Relaxed point defects in In2SiSe (I-42d)

Each is one defect in a periodic cell, named by the atoms that it adds and removes. Nearby atoms may have rearranged, and its site needn't be the most stable one. Unless it was free, the lattice is the bulk crystal's, which may come from another functional.

Si in place of one Se atom (In64Se31Si33, charge -2), relaxed in r2SCAN+rVV10:
128
Lattice="12.1606 12.1606 0 -12.1606 12.1606 0 0 12.1606 12.3633" pbc="T T T"
Se -3.036 3.039 0.004
Si -6.077 6.085 0
Si -6.082 12.16 0.003
Si 6.087 12.167 0.005
Se -9.126 15.194 0.012
Si -6.079 18.24 0.001
Se -3.029 21.274 0.007
Se 3.043 21.279 0.009
Si 0.001 24.325 0.043
In -4.718 7.614 1.541
In 1.368 7.6 1.541
In -1.34 10.647 1.524
In 4.729 10.636 1.539
In -4.729 13.691 1.54
In 1.344 13.681 1.524
In -7.438 16.723 1.549
In -1.364 16.726 1.539
In 4.724 16.717 1.541
In -4.723 19.762 1.545
In -1.337 4.571 1.552
In -7.449 10.669 1.562
In -10.823 13.705 1.612
In 7.451 13.67 1.558
In 1.342 19.76 1.554
In -1.334 22.781 1.605
Se -3.045 6.087 3.087
Si -6.084 9.126 3.085
Si -0.001 9.122 3.086
Se 9.105 12.15 3.078
Se -3.036 12.154 3.083
Se 3.035 12.158 3.083
Si -6.084 15.2 3.098
Si 0.002 15.205 3.086
Si 6.084 15.204 3.088
Si 12.08 15.201 3.141
Se -9.129 18.228 3.094
Se -3.039 18.24 3.088
Se 3.045 18.227 3.086
Si -6.082 21.281 3.095
Si 0.074 21.288 3.139
Se 3.043 24.313 3.092
In -1.512 7.757 4.642
In -4.566 10.481 4.637
In 1.525 10.474 4.632
In -1.523 13.848 4.631
In 4.568 13.842 4.637
In -7.631 13.857 4.637
In -4.559 16.564 4.63
In 1.515 16.566 4.641
In 7.6 16.561 4.644
In -7.605 19.917 4.63
In 4.562 19.926 4.641
In -1.527 19.973 4.644
In -4.536 22.624 4.634
In -10.638 16.504 4.65
In 1.426 22.769 4.764
In -1.433 25.867 4.755
Si 9.141 15.205 6.127
Si 3.028 21.286 6.133
Si -3.039 9.122 6.18
Se -6.08 12.158 6.178
Se 0.003 12.158 6.182
Si -3.039 15.205 6.184
Si 3.043 15.205 6.181
Se -6.078 18.24 6.174
Se 0.004 18.243 6.187
Se 6.084 18.241 6.188
Si -9.117 21.283 6.186
Si -3.038 21.304 6.23
Se -6.073 24.319 6.175
Si 0.002 24.329 6.18
Si 3.042 27.346 6.236
Se 0.003 30.396 6.189
In -1.546 22.895 7.6
In 1.552 25.748 7.605
In -1.684 10.639 7.732
In -4.402 13.678 7.722
In 1.688 13.688 7.734
In -7.76 16.727 7.719
In -1.677 16.732 7.725
In 4.41 16.719 7.733
In -10.479 19.757 7.728
In -4.395 19.767 7.718
In 1.704 19.791 7.728
In 7.763 19.763 7.734
In -7.755 22.812 7.723
In 4.354 22.797 7.72
In -4.341 25.849 7.716
In -1.691 28.852 7.727
Si -3.029 24.248 9.222
Si 3.042 24.399 9.225
Si -3.04 12.164 9.278
Se -6.069 15.203 9.276
Se -0.003 15.193 9.282
Si 3.042 18.241 9.267
Si -3.038 18.25 9.274
Se -6.088 21.275 9.275
Se 0.006 21.27 9.276
Se 6.081 21.277 9.276
Si -9.119 24.323 9.279
Se -6.071 27.35 9.271
Se 0.006 27.366 9.278
Si -3.036 30.397 9.267
Si 3.042 30.402 9.278
Se 0.002 33.443 9.282
In -1.515 13.502 10.84
In -4.55 16.886 10.82
In 1.53 16.889 10.826
In -7.605 19.604 10.821
In -1.498 19.613 10.8
In 4.564 19.595 10.817
In -10.641 22.981 10.843
In -4.561 22.986 10.808
In 1.547 22.984 10.757
In 7.602 22.956 10.825
In -7.597 25.689 10.824
In -1.536 25.657 10.757
In 4.569 25.662 10.81
In -4.558 29.042 10.818
In 1.504 29.033 10.804
In -1.524 31.751 10.821
Si 0.005 24.323 12.322
Si -0.002 18.25 12.358
Se -3.035 21.28 12.356
Se 3.045 21.282 12.356
Se -3.034 27.347 12.355
Se 3.045 27.356 12.357
Si 0.007 30.4 12.36
